Relaxed structures from a DFT study of GaMe3 adsorbed on α-quartz SiO2(0001) with 9.7 geminal silanols per nm²

They can include metastable forms and reference structures, such as a clean host or a free molecule. Learned potentials proposed many of the starting structures, and made any amorphous part.

A slab (C3GaH37O84Si35), relaxed in r2SCAN+rVV10 with the first 56 atoms held:
160
Lattice="12.8783 0 0 -6.4392 11.153 0 0 0 30" pbc="T T F"
O 4.898 0.035 5
H 0.004 0.703 5.009
O 0.299 1.628 5
H 8.283 2.296 5.009
O 8.578 3.221 5
H 3.683 3.89 5.009
O 3.978 4.815 5
H -0.916 5.483 5.009
O -0.621 6.408 5
H 7.363 7.076 5.009
O 7.658 8.001 5
H 2.764 8.669 5.009
O 3.058 9.595 5
H -1.836 10.263 5.009
H 6.634 0.006 5.192
H 2.035 1.599 5.192
H 10.314 3.192 5.192
H 5.714 4.786 5.192
H 1.115 6.379 5.192
H -3.485 7.972 5.192
H 4.794 9.565 5.192
O 7.541 0.274 5.441
O 2.942 1.867 5.441
O -1.658 3.46 5.441
O 6.621 5.053 5.441
O 2.022 6.647 5.441
O -2.578 8.24 5.441
O 5.701 9.833 5.441
Si 4.106 0.968 6.098
Si -0.493 2.562 6.098
Si 7.786 4.155 6.098
Si 3.187 5.748 6.098
Si -1.413 7.341 6.098
Si 6.866 8.935 6.098
Si 2.267 10.528 6.098
O 9.677 0.513 6.697
O 5.077 2.107 6.697
O 0.478 3.7 6.697
O 8.757 5.293 6.697
O 4.157 6.887 6.697
O -0.442 8.48 6.697
O -5.042 10.073 6.697
O -0.869 1.538 7.291
O 7.41 3.131 7.291
O 2.81 4.724 7.291
O -1.789 6.317 7.291
O 6.49 7.911 7.291
O 1.891 9.504 7.291
O -2.709 11.097 7.291
Si 10.744 0.739 7.89
Si 6.144 2.333 7.89
Si 1.545 3.926 7.89
Si -3.054 5.519 7.89
Si 5.224 7.113 7.89
Si 0.625 8.706 7.89
Si -3.974 10.299 7.89
O 6.618 0.914 8.481
O 2.023 2.511 8.495
O 10.316 4.095 8.463
O 5.688 5.691 8.49
O 1.1 7.295 8.506
O -3.509 8.875 8.481
O 4.775 10.47 8.479
O 10.054 1.568 9.089
O 5.467 3.164 9.1
O 0.862 4.766 9.09
O 9.15 6.346 9.099
O 4.541 7.945 9.095
O -0.061 9.551 9.091
O -4.638 11.139 9.1
Si 1.754 1.478 9.709
Si 10.015 3.069 9.671
Si 5.415 4.659 9.703
Si 0.826 6.253 9.712
Si -3.776 7.843 9.696
Si 4.501 9.441 9.693
Si -0.089 11.044 9.702
O 8.552 3.306 10.305
O 4.915 0.135 10.404
O 0.29 1.675 10.366
O 3.961 4.854 10.378
O -0.629 6.463 10.383
O 7.64 8.033 10.357
O 3.052 9.648 10.373
O 7.5 0.129 10.812
O 2.886 1.723 10.842
O -1.742 3.287 10.811
O 6.549 4.899 10.832
O 1.962 6.466 10.845
O -2.634 8.09 10.813
O 5.648 9.678 10.805
Si 4.188 1.052 11.522
Si -0.44 2.61 11.466
Si 7.87 4.218 11.45
Si 3.25 5.763 11.512
Si -1.34 7.408 11.488
Si 6.939 8.98 11.465
Si 2.35 10.592 11.484
O 9.861 0.53 11.99
O 0.613 3.725 11.957
O 8.934 5.314 11.963
O 4.318 6.842 12.048
O -0.268 8.499 11.997
O -4.851 10.061 11.952
O 5.222 2.15 12.097
O 7.476 3.335 12.74
O 3.714 0.189 12.803
O -0.864 1.788 12.79
O 2.783 4.892 12.795
O -1.805 6.588 12.8
O 6.478 8.167 12.78
O 1.895 9.766 12.794
Si 10.769 0.882 13.287
Si 6.244 2.469 13.319
Si 1.463 4.099 13.277
Si -3.056 5.676 13.272
Si 5.254 7.25 13.308
Si 0.65 8.86 13.287
Si -3.98 10.436 13.267
O 6.958 1.187 13.994
H 1.658 1.875 14.044
O -2.309 4.428 13.984
O 6.047 6.038 14.024
O 1.391 7.62 14.008
O -3.267 9.204 14.027
O 5.079 10.781 13.985
O 1.977 2.808 14.128
O 1.488 0.205 14.211
H 6.537 0.321 14.181
H 10.167 3.56 14.186
O 0.561 5.079 14.219
H 0.971 6.752 14.187
H -3.666 8.325 14.19
H 4.672 9.914 14.188
H -5.898 11.119 14.223
H 8.902 1.563 14.312
O 9.853 1.774 14.304
H -0.39 4.863 14.262
H 5.68 5.16 14.259
H 7.931 6.367 14.267
O 8.888 6.565 14.273
H 3.39 7.951 14.339
O 4.34 8.162 14.311
H -1.223 9.577 14.311
O -0.27 9.767 14.292
O 5.514 3.446 14.404
H 4.871 3.069 15.023
H 4.086 1.112 15.232
H 3.47 5.168 15.272
C 3.902 1.496 16.24
Ga 2.539 2.956 16.282
C 3.175 4.833 16.27
H 2.397 5.511 16.625
H 0.442 1.52 16.662
H 4.867 1.755 16.686
H 0.016 3.242 16.668
H 3.504 0.655 16.812
H 4.048 4.954 16.916
C 0.763 2.512 16.987
H 0.769 2.51 18.08

A slab (C3GaH37O84Si35), relaxed in r2SCAN+rVV10 with the first 56 atoms held:
160
Lattice="12.8783 0 0 -6.4392 11.153 0 0 0 30" pbc="T T F"
O 4.898 0.035 5
H 0.004 0.703 5.009
O 0.299 1.628 5
H 8.283 2.296 5.009
O 8.578 3.221 5
H 3.683 3.89 5.009
O 3.978 4.815 5
H -0.916 5.483 5.009
O -0.621 6.408 5
H 7.363 7.076 5.009
O 7.658 8.001 5
H 2.764 8.669 5.009
O 3.058 9.595 5
H -1.836 10.263 5.009
H 6.634 0.006 5.192
H 2.035 1.599 5.192
H 10.314 3.192 5.192
H 5.714 4.786 5.192
H 1.115 6.379 5.192
H -3.485 7.972 5.192
H 4.794 9.565 5.192
O 7.541 0.274 5.441
O 2.942 1.867 5.441
O -1.658 3.46 5.441
O 6.621 5.053 5.441
O 2.022 6.647 5.441
O -2.578 8.24 5.441
O 5.701 9.833 5.441
Si 4.106 0.968 6.098
Si -0.493 2.562 6.098
Si 7.786 4.155 6.098
Si 3.187 5.748 6.098
Si -1.413 7.341 6.098
Si 6.866 8.935 6.098
Si 2.267 10.528 6.098
O 9.677 0.513 6.697
O 5.077 2.107 6.697
O 0.478 3.7 6.697
O 8.757 5.293 6.697
O 4.157 6.887 6.697
O -0.442 8.48 6.697
O -5.042 10.073 6.697
O -0.869 1.538 7.291
O 7.41 3.131 7.291
O 2.81 4.724 7.291
O -1.789 6.317 7.291
O 6.49 7.911 7.291
O 1.891 9.504 7.291
O -2.709 11.097 7.291
Si 10.744 0.739 7.89
Si 6.144 2.333 7.89
Si 1.545 3.926 7.89
Si -3.054 5.519 7.89
Si 5.224 7.113 7.89
Si 0.625 8.706 7.89
Si -3.974 10.299 7.89
O 6.618 0.914 8.481
O 2.023 2.511 8.495
O 10.315 4.096 8.463
O 5.688 5.691 8.49
O 1.101 7.296 8.507
O -3.509 8.875 8.481
O 4.775 10.47 8.479
O 10.054 1.568 9.089
O 5.467 3.164 9.1
O 0.862 4.766 9.09
O 9.15 6.346 9.099
O 4.541 7.945 9.095
O -0.061 9.551 9.091
O -4.638 11.139 9.1
Si 1.754 1.478 9.708
Si 10.014 3.069 9.671
Si 5.415 4.659 9.703
Si 0.826 6.253 9.712
Si -3.776 7.843 9.696
Si 4.501 9.44 9.693
Si -0.089 11.044 9.702
O 8.552 3.306 10.305
O 4.915 0.134 10.403
O 0.29 1.675 10.366
O 3.962 4.854 10.378
O -0.629 6.463 10.384
O 7.64 8.031 10.357
O 3.052 9.648 10.373
O 7.5 0.129 10.812
O 2.886 1.723 10.842
O -1.742 3.287 10.812
O 6.549 4.899 10.831
O 1.961 6.466 10.845
O -2.635 8.09 10.814
O 5.648 9.678 10.805
Si 4.188 1.052 11.521
Si -0.44 2.609 11.466
Si 7.87 4.218 11.451
Si 3.25 5.762 11.512
Si -1.34 7.408 11.488
Si 6.938 8.979 11.465
Si 2.35 10.592 11.484
O 9.862 0.529 11.99
O 0.612 3.725 11.957
O 8.934 5.314 11.963
O 4.318 6.841 12.05
O -0.269 8.5 11.997
O -4.851 10.06 11.952
O 5.222 2.15 12.095
O 7.476 3.336 12.74
O 3.714 0.188 12.802
O -0.864 1.788 12.79
O 2.783 4.891 12.796
O -1.805 6.587 12.8
O 6.478 8.166 12.78
O 1.895 9.766 12.794
Si 10.77 0.881 13.287
Si 6.243 2.469 13.318
Si 1.463 4.098 13.278
Si -3.055 5.675 13.272
Si 5.254 7.25 13.309
Si 0.649 8.859 13.287
Si -3.98 10.435 13.266
O 6.958 1.187 13.992
H 1.656 1.873 14.041
O -2.308 4.427 13.983
O 6.047 6.037 14.026
O 1.391 7.619 14.007
O -3.265 9.202 14.026
O 5.08 10.781 13.985
O 1.976 2.806 14.128
O 1.488 0.203 14.211
H 6.537 0.322 14.18
H 10.168 3.559 14.186
O 0.56 5.078 14.22
H 0.97 6.751 14.187
H -3.665 8.324 14.19
H 4.673 9.914 14.188
H -5.899 11.117 14.222
H 8.903 1.562 14.313
O 9.854 1.773 14.304
H -0.39 4.862 14.263
H 5.679 5.158 14.26
H 7.932 6.366 14.269
O 8.889 6.564 14.273
H 3.39 7.951 14.34
O 4.34 8.161 14.313
H -1.223 9.576 14.311
O -0.27 9.767 14.293
O 5.511 3.445 14.403
H 4.868 3.066 15.02
H 4.087 1.108 15.224
H 3.466 5.162 15.277
C 3.901 1.487 16.234
Ga 2.536 2.947 16.278
C 3.172 4.824 16.274
H 2.394 5.501 16.632
H 0.443 1.506 16.655
H 4.865 1.745 16.681
H 0.013 3.227 16.666
H 3.503 0.643 16.802
H 4.045 4.943 16.921
C 0.761 2.498 16.983
H 0.766 2.492 18.076

A slab (C3GaH37O84Si35), relaxed in r2SCAN+rVV10 with the first 56 atoms held:
160
Lattice="12.8783 0 0 -6.4392 11.153 0 0 0 30" pbc="T T F"
O 4.898 0.035 5
H 0.004 0.703 5.009
O 0.299 1.628 5
H 8.283 2.296 5.009
O 8.578 3.221 5
H 3.683 3.89 5.009
O 3.978 4.815 5
H -0.916 5.483 5.009
O -0.621 6.408 5
H 7.363 7.076 5.009
O 7.658 8.001 5
H 2.764 8.669 5.009
O 3.058 9.595 5
H -1.836 10.263 5.009
H 6.634 0.006 5.192
H 2.035 1.599 5.192
H 10.314 3.192 5.192
H 5.714 4.786 5.192
H 1.115 6.379 5.192
H -3.485 7.972 5.192
H 4.794 9.565 5.192
O 7.541 0.274 5.441
O 2.942 1.867 5.441
O -1.658 3.46 5.441
O 6.621 5.053 5.441
O 2.022 6.647 5.441
O -2.578 8.24 5.441
O 5.701 9.833 5.441
Si 4.106 0.968 6.098
Si -0.493 2.562 6.098
Si 7.786 4.155 6.098
Si 3.187 5.748 6.098
Si -1.413 7.341 6.098
Si 6.866 8.935 6.098
Si 2.267 10.528 6.098
O 9.677 0.513 6.697
O 5.077 2.107 6.697
O 0.478 3.7 6.697
O 8.757 5.293 6.697
O 4.157 6.887 6.697
O -0.442 8.48 6.697
O -5.042 10.073 6.697
O -0.869 1.538 7.291
O 7.41 3.131 7.291
O 2.81 4.724 7.291
O -1.789 6.317 7.291
O 6.49 7.911 7.291
O 1.891 9.504 7.291
O -2.709 11.097 7.291
Si 10.744 0.739 7.89
Si 6.144 2.333 7.89
Si 1.545 3.926 7.89
Si -3.054 5.519 7.89
Si 5.224 7.113 7.89
Si 0.625 8.706 7.89
Si -3.974 10.299 7.89
O 6.618 0.914 8.488
O 2.016 2.504 8.481
O 10.291 4.099 8.489
O 5.7 5.694 8.483
O 1.096 7.284 8.481
O -3.499 8.881 8.487
O 4.779 10.473 8.484
O 10.067 1.575 9.097
O 5.465 3.17 9.094
O 0.867 4.759 9.096
O 9.147 6.355 9.096
O 4.547 7.949 9.096
O -0.05 9.538 9.097
O -4.659 11.132 9.093
Si 1.74 1.473 9.694
Si 10.027 3.068 9.705
Si 5.432 4.665 9.698
Si 0.825 6.255 9.696
Si -3.769 7.849 9.701
Si 4.51 9.444 9.701
Si -0.092 11.031 9.698
O 4.886 0.075 10.359
O 0.291 1.684 10.372
O 8.579 3.273 10.392
O 3.982 4.88 10.377
O -0.626 6.463 10.373
O 7.658 8.059 10.378
O 3.059 9.658 10.377
O 7.484 0.114 10.824
O 2.884 1.707 10.811
O -1.705 3.311 10.819
O 6.578 4.902 10.814
O 1.967 6.494 10.815
O -2.628 8.083 10.822
O 5.655 9.682 10.818
Si 4.183 1.02 11.465
Si -0.409 2.626 11.486
Si 7.864 4.216 11.496
Si 3.27 5.824 11.481
Si -1.33 7.4 11.488
Si 6.952 9.002 11.487
Si 2.347 10.591 11.491
O 5.261 2.12 11.947
O 9.848 0.538 12
O 0.668 3.716 11.989
O 8.93 5.303 12.019
O 4.326 6.934 11.983
O -0.261 8.494 11.995
O -4.856 10.093 11.998
O 3.749 0.205 12.79
O -0.859 1.796 12.797
O 7.389 3.385 12.802
O 2.829 4.991 12.795
O -1.776 6.566 12.797
O 6.498 8.17 12.798
O 1.903 9.749 12.797
Si 6.173 2.426 13.248
Si 10.77 0.892 13.289
Si 1.587 4.073 13.277
Si -3.022 5.666 13.302
Si 5.24 7.277 13.278
Si 0.656 8.843 13.287
Si -3.937 10.453 13.287
O 6.932 1.181 13.934
O 2.359 2.817 13.955
O -2.277 4.419 14.012
O 5.983 6.004 13.956
O 1.402 7.59 13.989
O -3.196 9.204 13.998
O 5.078 10.791 13.987
H 6.515 0.327 14.174
H 1.951 1.954 14.173
H 4.202 3.069 14.153
H 10.184 3.564 14.236
H 0.991 6.731 14.204
H -3.604 8.338 14.196
H 4.661 9.933 14.199
H 0.632 0.017 14.296
O 1.586 0.21 14.291
H 8.907 1.599 14.32
O 9.861 1.789 14.308
O 5.165 3.222 14.29
H -0.288 4.746 14.307
O 0.666 4.941 14.309
H 5.5 5.238 14.298
H 7.996 6.374 14.331
O 8.946 6.58 14.308
H 3.374 7.951 14.319
O 4.326 8.155 14.308
H -1.214 9.547 14.316
O -0.259 9.738 14.306
H 7.692 4.106 15.557
H 3.362 4.746 16.166
H 3.722 1.368 16.379
H 5.359 0.689 16.477
H 7.967 2.609 16.463
Ga 5.452 3.27 16.529
C 7.409 3.547 16.456
H 4.76 5.789 16.501
C 4.277 4.843 16.759
C 4.703 1.478 16.851
H 7.748 4.142 17.307
H 3.96 4.922 17.802
H 4.561 1.299 17.92

A slab (C3GaH37O84Si35), relaxed in r2SCAN+rVV10 with the first 56 atoms held:
160
Lattice="12.8783 0 0 -6.4392 11.153 0 0 0 30" pbc="T T F"
O 4.898 0.035 5
H 0.004 0.703 5.009
O 0.299 1.628 5
H 8.283 2.296 5.009
O 8.578 3.221 5
H 3.683 3.89 5.009
O 3.978 4.815 5
H -0.916 5.483 5.009
O -0.621 6.408 5
H 7.363 7.076 5.009
O 7.658 8.001 5
H 2.764 8.669 5.009
O 3.058 9.595 5
H -1.836 10.263 5.009
H 6.634 0.006 5.192
H 2.035 1.599 5.192
H 10.314 3.192 5.192
H 5.714 4.786 5.192
H 1.115 6.379 5.192
H -3.485 7.972 5.192
H 4.794 9.565 5.192
O 7.541 0.274 5.441
O 2.942 1.867 5.441
O -1.658 3.46 5.441
O 6.621 5.053 5.441
O 2.022 6.647 5.441
O -2.578 8.24 5.441
O 5.701 9.833 5.441
Si 4.106 0.968 6.098
Si -0.493 2.562 6.098
Si 7.786 4.155 6.098
Si 3.187 5.748 6.098
Si -1.413 7.341 6.098
Si 6.866 8.935 6.098
Si 2.267 10.528 6.098
O 9.677 0.513 6.697
O 5.077 2.107 6.697
O 0.478 3.7 6.697
O 8.757 5.293 6.697
O 4.157 6.887 6.697
O -0.442 8.48 6.697
O -5.042 10.073 6.697
O -0.869 1.538 7.291
O 7.41 3.131 7.291
O 2.81 4.724 7.291
O -1.789 6.317 7.291
O 6.49 7.911 7.291
O 1.891 9.504 7.291
O -2.709 11.097 7.291
Si 10.744 0.739 7.89
Si 6.144 2.333 7.89
Si 1.545 3.926 7.89
Si -3.054 5.519 7.89
Si 5.224 7.113 7.89
Si 0.625 8.706 7.89
Si -3.974 10.299 7.89
O 6.609 0.909 8.482
O 2.015 2.504 8.479
O 10.298 4.099 8.481
O 5.702 5.698 8.495
O 1.116 7.282 8.463
O -3.51 8.877 8.489
O 4.781 10.482 8.506
O 10.057 1.584 9.091
O 5.48 3.173 9.1
O 0.855 4.755 9.089
O 9.147 6.35 9.1
O 4.541 7.952 9.09
O -0.049 9.533 9.099
O -4.657 11.131 9.095
Si 1.741 1.474 9.692
Si 10.029 3.077 9.702
Si 5.433 4.665 9.708
Si 0.815 6.256 9.671
Si -3.783 7.845 9.703
Si 4.505 9.44 9.712
Si -0.097 11.03 9.696
O -0.647 6.493 10.305
O 4.88 0.066 10.357
O 0.292 1.68 10.373
O 8.594 3.321 10.403
O 3.969 4.863 10.366
O 7.641 8.04 10.377
O 3.05 9.65 10.383
O 7.484 0.124 10.814
O 2.888 1.712 10.805
O -1.699 3.315 10.812
O 6.565 4.91 10.841
O 1.937 6.474 10.812
O -2.65 8.086 10.832
O 5.641 9.653 10.845
Si 4.178 1.013 11.465
Si -0.41 2.625 11.484
Si 7.867 4.239 11.521
Si 3.239 5.796 11.466
Si -1.329 7.405 11.45
Si 6.93 8.949 11.512
Si 2.339 10.595 11.488
O 9.85 0.533 11.997
O 5.267 2.094 11.952
O 0.663 3.715 11.99
O 4.291 6.912 11.957
O -0.265 8.501 11.962
O -4.881 10.027 12.05
O 8.901 5.336 12.095
O -1.723 6.522 12.74
O 3.718 0.2 12.78
O -0.865 1.799 12.794
O 7.393 3.375 12.802
O 2.815 4.974 12.79
O 6.463 8.077 12.795
O 1.874 9.774 12.8
Si 10.768 0.893 13.287
Si 6.139 2.469 13.266
Si 1.57 4.067 13.287
Si -2.956 5.655 13.318
Si 5.142 7.285 13.278
Si 0.624 8.862 13.271
Si -3.945 10.436 13.309
O 6.853 1.236 14.026
O 2.32 2.814 13.985
O -2.241 4.373 13.992
H 5.335 5.061 14.043
O 1.371 7.614 13.983
O -3.152 9.223 14.026
O 5.07 10.806 14.008
O 5.655 5.994 14.129
H 6.453 0.358 14.19
H 1.913 1.947 14.188
H 4.22 3.151 14.223
O 5.167 3.39 14.211
H 10.216 3.508 14.18
H 0.969 6.746 14.185
O 4.24 8.266 14.219
H 4.65 9.938 14.187
O 1.58 0.194 14.313
H 8.895 1.61 14.31
O 9.848 1.8 14.293
H -0.297 4.748 14.312
O 0.654 4.959 14.303
H 3.29 8.05 14.263
H -3.519 8.345 14.26
H -1.267 9.553 14.268
O -0.311 9.751 14.273
H -5.809 11.137 14.34
O -3.687 6.631 14.402
H 8.547 6.254 15.019
H 7.764 4.297 15.226
H 7.144 8.354 15.268
C 7.579 4.678 16.236
Ga 6.218 6.141 16.278
C 6.858 8.017 16.267
H 6.085 8.695 16.632
H 4.117 4.713 16.66
H 8.543 4.934 16.684
H 3.698 6.436 16.677
H 7.177 3.836 16.804
H 7.738 8.135 16.905
C 4.443 5.702 16.989
H 4.454 5.693 18.082
